Relaxed crystal structures

Cu4HfTe4 (P-43m), relaxed in r2SCAN:
{"group": "P-43m", "cell": {"a": 6.058}, "sites": [["Hf", "1a", 0, 0, 0], ["Cu", "3d", 0.5, 0, 0], ["Cu", "1b", 0.5, 0.5, 0.5], ["Te", "4e", 0.2572, 0.2572, 0.2572]]}

Cs2PbTe2 (P21/c), relaxed in r2SCAN:
{"group": "P2_1/n", "cell": {"a": 11.696, "b": 8.044, "c": 10.773, "beta": 92.97}, "sites": [["Cs", "4e", 0.8557, 0.355, 0.1202], ["Cs", "4e", 0.4118, 0.2492, 0.0792], ["Pb", "4e", 0.127, -0.0001, 0.1338], ["Te", "4e", 0.1244, 0.1599, 0.8761], ["Te", "4e", 0.1362, 0.2683, 0.3345]]}

Cs2SrTe2 (P21/c), no spin, relaxed in r2SCAN:
{"group": "P2_1/n", "cell": {"a": 12.046, "b": 9.426, "c": 9.409, "beta": 93.72}, "sites": [["Cs", "4e", 0.843, 0.3572, 0.0615], ["Cs", "4e", 0.4308, 0.2386, 0.0154], ["Sr", "4e", 0.1328, 0.0709, 0.1322], ["Te", "4e", 0.1066, 0.0432, 0.7914], ["Te", "4e", 0.1558, 0.3847, 0.26]]}

Cs2SrTe2 (Ibam), no spin, relaxed in r2SCAN:
{"group": "Ibam", "cell": {"a": 8.852, "b": 15.277, "c": 8.052}, "sites": [["Cs", "8j", 0.1426, 0.3536, 0], ["Sr", "4a", 0, 0, 0.25], ["Te", "8j", 0.2137, 0.1067, 0]]}
